Relaxed structures from a DFT study of the etch step *TiF + *F → TiF2(g) (the Ti is an adatom, and takes F from the terrace) on Ti(0001) with 0.8 F per nm² on its terrace

They can include metastable forms and reference structures, such as a clean host or a free molecule. Learned potentials proposed many of the starting structures, and made any amorphous part.

A slab (2 F and 65 Ti atoms, net moment 6.5 μB), relaxed in r2SCAN+rVV10 with the first 32 atoms held:
67
Lattice="11.7103 0 0 -5.8552 10.1414 0 0 0 22.5" pbc="T T F"
Ti 0 1.69 6
Ti 2.928 1.69 6
Ti 5.855 1.69 6
Ti 8.783 1.69 6
Ti -1.464 4.226 6
Ti 1.464 4.226 6
Ti 4.391 4.226 6
Ti 7.319 4.226 6
Ti -2.928 6.761 6
Ti 0 6.761 6
Ti 2.928 6.761 6
Ti 5.855 6.761 6
Ti -4.391 9.296 6
Ti -1.464 9.296 6
Ti 1.464 9.296 6
Ti 4.391 9.296 6
Ti 1.464 0.845 8.313
Ti 4.391 0.845 8.313
Ti 7.319 0.845 8.313
Ti 10.246 0.845 8.313
Ti 0 3.381 8.313
Ti 2.928 3.381 8.313
Ti 5.855 3.381 8.313
Ti 8.783 3.381 8.313
Ti -1.464 5.916 8.313
Ti 1.464 5.916 8.313
Ti 4.391 5.916 8.313
Ti 7.319 5.916 8.313
Ti -2.928 8.451 8.313
Ti 0 8.451 8.313
Ti 2.928 8.451 8.313
Ti 5.855 8.451 8.313
Ti 4.383 4.075 10.644
Ti 2.79 6.849 10.605
Ti 5.993 6.806 10.632
Ti 8.784 1.646 10.72
Ti -1.411 4.23 10.742
Ti 0.017 1.701 10.811
Ti 2.87 1.716 10.821
Ti 5.921 1.729 10.769
Ti 1.55 4.258 10.799
Ti 7.245 4.261 10.843
Ti -2.954 6.692 10.808
Ti -0.044 6.753 10.778
Ti 4.396 9.184 10.754
Ti -4.421 9.347 10.801
Ti -1.47 9.281 10.763
Ti 1.461 9.333 10.811
Ti 4.324 5.959 12.487
Ti 10.235 0.751 12.901
Ti 4.433 0.868 12.904
Ti 8.852 3.341 12.866
Ti 7.327 0.904 12.983
Ti 0.062 3.417 12.992
Ti -1.489 5.889 12.974
Ti 1.522 5.971 12.968
Ti 5.819 8.337 13.011
Ti -2.959 8.432 12.956
Ti 0 8.448 12.985
Ti 2.956 8.401 13.019
Ti 1.464 0.848 13.058
Ti 2.975 3.477 13.11
Ti 5.76 3.49 13.127
Ti 7.197 5.9 13.154
F 1.477 2.537 14.244
F 6.363 4.779 14.786
Ti 4.6 5.792 14.766

A slab (2 F and 65 Ti atoms, net moment 6.5 μB), relaxed in r2SCAN+rVV10 with the first 32 atoms held:
67
Lattice="11.7103 0 0 -5.8552 10.1414 0 0 0 22.5" pbc="T T F"
Ti 0 1.69 6
Ti 2.928 1.69 6
Ti 5.855 1.69 6
Ti 8.783 1.69 6
Ti -1.464 4.226 6
Ti 1.464 4.226 6
Ti 4.391 4.226 6
Ti 7.319 4.226 6
Ti -2.928 6.761 6
Ti 0 6.761 6
Ti 2.928 6.761 6
Ti 5.855 6.761 6
Ti -4.391 9.296 6
Ti -1.464 9.296 6
Ti 1.464 9.296 6
Ti 4.391 9.296 6
Ti 1.464 0.845 8.313
Ti 4.391 0.845 8.313
Ti 7.319 0.845 8.313
Ti 10.246 0.845 8.313
Ti 0 3.381 8.313
Ti 2.928 3.381 8.313
Ti 5.855 3.381 8.313
Ti 8.783 3.381 8.313
Ti -1.464 5.916 8.313
Ti 1.464 5.916 8.313
Ti 4.391 5.916 8.313
Ti 7.319 5.916 8.313
Ti -2.928 8.451 8.313
Ti 0 8.451 8.313
Ti 2.928 8.451 8.313
Ti 5.855 8.451 8.313
Ti 4.393 4.049 10.62
Ti 2.765 6.823 10.605
Ti 0.017 1.697 10.747
Ti 5.984 6.845 10.662
Ti -1.43 9.294 10.736
Ti 2.873 1.674 10.769
Ti 5.929 1.729 10.81
Ti 8.758 1.692 10.799
Ti -1.463 4.215 10.761
Ti 1.537 4.261 10.806
Ti 7.24 4.306 10.822
Ti -2.93 6.709 10.789
Ti -0.021 6.721 10.805
Ti 4.408 9.179 10.767
Ti -4.45 9.324 10.809
Ti 1.498 9.353 10.8
Ti 4.329 5.872 12.455
Ti 10.285 0.771 12.893
Ti 4.387 0.865 12.9
Ti 0.013 3.392 12.947
Ti -2.878 8.485 12.887
Ti 1.447 0.859 13
Ti 3.011 3.427 13.033
Ti 8.745 3.416 12.975
Ti -1.486 5.887 12.989
Ti 2.988 8.341 12.991
Ti 0.05 8.439 12.966
Ti 7.325 0.852 13.059
Ti 5.829 3.485 13.081
Ti 1.551 5.919 13.052
Ti 7.215 6.002 13.123
Ti 5.832 8.376 13.132
F 7.324 2.551 14.234
Ti 4.566 6.05 14.737
F 6.329 7.077 14.774

A slab (2 F and 65 Ti atoms, net moment 6.4 μB), relaxed in r2SCAN+rVV10 with the first 32 atoms held:
67
Lattice="11.7103 0 0 -5.8552 10.1414 0 0 0 22.5" pbc="T T F"
Ti 0 1.69 6
Ti 2.928 1.69 6
Ti 5.855 1.69 6
Ti 8.783 1.69 6
Ti -1.464 4.226 6
Ti 1.464 4.226 6
Ti 4.391 4.226 6
Ti 7.319 4.226 6
Ti -2.928 6.761 6
Ti 0 6.761 6
Ti 2.928 6.761 6
Ti 5.855 6.761 6
Ti -4.391 9.296 6
Ti -1.464 9.296 6
Ti 1.464 9.296 6
Ti 4.391 9.296 6
Ti 1.464 0.845 8.313
Ti 4.391 0.845 8.313
Ti 7.319 0.845 8.313
Ti 10.246 0.845 8.313
Ti 0 3.381 8.313
Ti 2.928 3.381 8.313
Ti 5.855 3.381 8.313
Ti 8.783 3.381 8.313
Ti -1.464 5.916 8.313
Ti 1.464 5.916 8.313
Ti 4.391 5.916 8.313
Ti 7.319 5.916 8.313
Ti -2.928 8.451 8.313
Ti 0 8.451 8.313
Ti 2.928 8.451 8.313
Ti 5.855 8.451 8.313
Ti 4.349 4.079 10.644
Ti 2.793 6.825 10.615
Ti 6.004 6.839 10.62
Ti -1.494 4.22 10.739
Ti 0.016 1.651 10.78
Ti 2.86 1.749 10.823
Ti 5.91 1.71 10.773
Ti 8.767 1.694 10.757
Ti 7.223 4.276 10.792
Ti -2.909 6.735 10.806
Ti 0.007 6.714 10.786
Ti 4.395 9.188 10.75
Ti -4.373 9.349 10.796
Ti -1.45 9.285 10.766
Ti 1.502 9.337 10.811
Ti 1.515 4.275 10.852
Ti 4.455 5.959 12.48
Ti 10.184 0.757 12.899
Ti 4.409 0.875 12.907
Ti -0.051 3.35 12.936
Ti 8.72 3.396 12.938
Ti 1.468 0.86 13.042
Ti 7.313 0.871 13.011
Ti 5.741 3.479 13.037
Ti -1.422 5.877 12.968
Ti 7.252 5.925 13.046
Ti 2.995 8.344 13.015
Ti 0.032 8.427 12.963
Ti 5.857 8.408 12.996
Ti -2.922 8.453 12.978
Ti 1.604 5.957 13.111
Ti 2.925 3.493 13.202
F 1.362 2.535 14.229
F 2.39 4.881 14.794
Ti 4.165 5.84 14.757

A molecule (2 F and 1 Ti atoms, net moment 2 μB), relaxed in r2SCAN+rVV10:
3
pbc="F F F"
Ti -0.427 -0.156 0.051
F -0.141 1.363 0.949
F 0.568 -1.207 -1

A slab (2 F and 65 Ti atoms, net moment 4.3 μB), relaxed in r2SCAN+rVV10 with the first 32 atoms held:
67
Lattice="11.7103 0 0 -5.8552 10.1414 0 0 0 22.5" pbc="T T F"
Ti 0 1.69 6
Ti 2.928 1.69 6
Ti 5.855 1.69 6
Ti 8.783 1.69 6
Ti -1.464 4.226 6
Ti 1.464 4.226 6
Ti 4.391 4.226 6
Ti 7.319 4.226 6
Ti -2.928 6.761 6
Ti 0 6.761 6
Ti 2.928 6.761 6
Ti 5.855 6.761 6
Ti -4.391 9.296 6
Ti -1.464 9.296 6
Ti 1.464 9.296 6
Ti 4.391 9.296 6
Ti 1.464 0.845 8.313
Ti 4.391 0.845 8.313
Ti 7.319 0.845 8.313
Ti 10.246 0.845 8.313
Ti 0 3.381 8.313
Ti 2.928 3.381 8.313
Ti 5.855 3.381 8.313
Ti 8.783 3.381 8.313
Ti -1.464 5.916 8.313
Ti 1.464 5.916 8.313
Ti 4.391 5.916 8.313
Ti 7.319 5.916 8.313
Ti -2.928 8.451 8.313
Ti 0 8.451 8.313
Ti 2.928 8.451 8.313
Ti 5.855 8.451 8.313
Ti 4.423 4.039 10.578
Ti 6.032 6.827 10.578
Ti 2.744 6.868 10.629
Ti 8.794 1.674 10.738
Ti -1.443 4.225 10.738
Ti 0.013 1.682 10.782
Ti 2.865 1.702 10.785
Ti 5.913 1.721 10.818
Ti 1.564 4.316 10.787
Ti 7.237 4.273 10.849
Ti -2.924 6.695 10.817
Ti -0.014 6.703 10.813
Ti 4.363 9.165 10.786
Ti -4.432 9.344 10.785
Ti -1.483 9.307 10.767
Ti 1.507 9.339 10.813
Ti 4.385 5.919 12.312
Ti 10.251 0.765 12.936
Ti 0.072 3.415 12.935
Ti 8.819 3.36 12.902
Ti -0.018 8.462 12.92
Ti 1.46 0.847 13.022
Ti 4.387 0.897 12.953
Ti 7.349 0.879 12.998
Ti 3.005 3.491 12.976
Ti -1.478 5.873 12.998
Ti 5.797 8.329 12.976
Ti -2.975 8.428 12.954
Ti 5.793 3.502 13.174
Ti 7.182 5.91 13.173
Ti 1.57 5.959 13.171
Ti 2.943 8.338 13.171
Ti 4.4 5.91 14.598
F 6.15 4.901 14.822
F 2.648 6.922 14.813

A slab (2 F and 65 Ti atoms, net moment 4.7 μB), relaxed in r2SCAN+rVV10 with the first 32 atoms held:
67
Lattice="11.7103 0 0 -5.8552 10.1414 0 0 0 22.5" pbc="T T F"
Ti 0 1.69 6
Ti 2.928 1.69 6
Ti 5.855 1.69 6
Ti 8.783 1.69 6
Ti -1.464 4.226 6
Ti 1.464 4.226 6
Ti 4.391 4.226 6
Ti 7.319 4.226 6
Ti -2.928 6.761 6
Ti 0 6.761 6
Ti 2.928 6.761 6
Ti 5.855 6.761 6
Ti -4.391 9.296 6
Ti -1.464 9.296 6
Ti 1.464 9.296 6
Ti 4.391 9.296 6
Ti 1.464 0.845 8.313
Ti 4.391 0.845 8.313
Ti 7.319 0.845 8.313
Ti 10.246 0.845 8.313
Ti 0 3.381 8.313
Ti 2.928 3.381 8.313
Ti 5.855 3.381 8.313
Ti 8.783 3.381 8.313
Ti -1.464 5.916 8.313
Ti 1.464 5.916 8.313
Ti 4.391 5.916 8.313
Ti 7.319 5.916 8.313
Ti -2.928 8.451 8.313
Ti 0 8.451 8.313
Ti 2.928 8.451 8.313
Ti 5.855 8.451 8.313
Ti 4.368 4.069 10.641
Ti 2.767 6.801 10.579
Ti 6.021 6.852 10.614
Ti -0.023 1.678 10.723
Ti -1.491 4.241 10.746
Ti 2.874 1.72 10.817
Ti 5.906 1.707 10.817
Ti 8.779 1.653 10.779
Ti 1.539 4.25 10.844
Ti 7.229 4.271 10.753
Ti -2.849 6.736 10.767
Ti 0.023 6.697 10.811
Ti 4.433 9.155 10.806
Ti -4.46 9.285 10.848
Ti -1.484 9.325 10.78
Ti 1.476 9.348 10.759
Ti 4.45 6.004 12.414
Ti 10.261 0.75 12.931
Ti -0.037 3.349 12.897
Ti 8.724 3.386 12.915
Ti 7.294 5.958 12.935
Ti 2.92 8.325 12.912
Ti 0.012 8.439 12.933
Ti 7.329 0.836 13.028
Ti 1.425 0.861 12.972
Ti 4.385 0.9 12.976
Ti 5.809 3.497 13.026
Ti -1.419 5.883 13.006
Ti -2.944 8.435 12.965
Ti 1.601 5.912 13.138
Ti 3.007 3.507 13.18
Ti 5.769 8.299 13.425
Ti 4.211 6.07 14.734
F 2.566 4.895 14.815
F 5.34 7.593 15.263

A slab (2 F and 65 Ti atoms, net moment 4.5 μB), relaxed in r2SCAN+rVV10 with the first 32 atoms held:
67
Lattice="11.7103 0 0 -5.8552 10.1414 0 0 0 22.5" pbc="T T F"
Ti 0 1.69 6
Ti 2.928 1.69 6
Ti 5.855 1.69 6
Ti 8.783 1.69 6
Ti -1.464 4.226 6
Ti 1.464 4.226 6
Ti 4.391 4.226 6
Ti 7.319 4.226 6
Ti -2.928 6.761 6
Ti 0 6.761 6
Ti 2.928 6.761 6
Ti 5.855 6.761 6
Ti -4.391 9.296 6
Ti -1.464 9.296 6
Ti 1.464 9.296 6
Ti 4.391 9.296 6
Ti 1.464 0.845 8.313
Ti 4.391 0.845 8.313
Ti 7.319 0.845 8.313
Ti 10.246 0.845 8.313
Ti 0 3.381 8.313
Ti 2.928 3.381 8.313
Ti 5.855 3.381 8.313
Ti 8.783 3.381 8.313
Ti -1.464 5.916 8.313
Ti 1.464 5.916 8.313
Ti 4.391 5.916 8.313
Ti 7.319 5.916 8.313
Ti -2.928 8.451 8.313
Ti 0 8.451 8.313
Ti 2.928 8.451 8.313
Ti 5.855 8.451 8.313
Ti 2.948 1.508 10.61
Ti 1.317 4.334 10.61
Ti 4.543 4.313 10.6
Ti 8.812 1.706 10.748
Ti 1.462 9.296 10.706
Ti 4.419 9.314 10.748
Ti 5.755 1.75 10.83
Ti 0.109 1.752 10.763
Ti -1.501 4.193 10.8
Ti 7.318 4.159 10.79
Ti 2.928 6.645 10.83
Ti -2.913 6.769 10.779
Ti 0.059 6.79 10.819
Ti 5.796 6.793 10.791
Ti -4.438 9.28 10.799
Ti -1.41 9.333 10.82
Ti 2.871 3.347 12.382
Ti 7.338 0.839 12.878
Ti 10.319 0.887 12.929
Ti 7.287 5.897 12.936
Ti 2.932 8.471 12.878
Ti 1.516 0.905 13.007
Ti 0.078 3.394 13.007
Ti 8.74 3.355 13.002
Ti -1.433 5.909 12.972
Ti 5.812 8.428 13.002
Ti -2.919 8.481 12.971
Ti 0.045 8.477 12.976
Ti 5.701 3.408 13.109
Ti 4.337 5.769 13.109
Ti 4.328 0.963 13.179
Ti 1.533 5.801 13.179
Ti 3.243 3.562 14.69
F 4.779 2.273 14.813
F 2.894 5.537 14.813
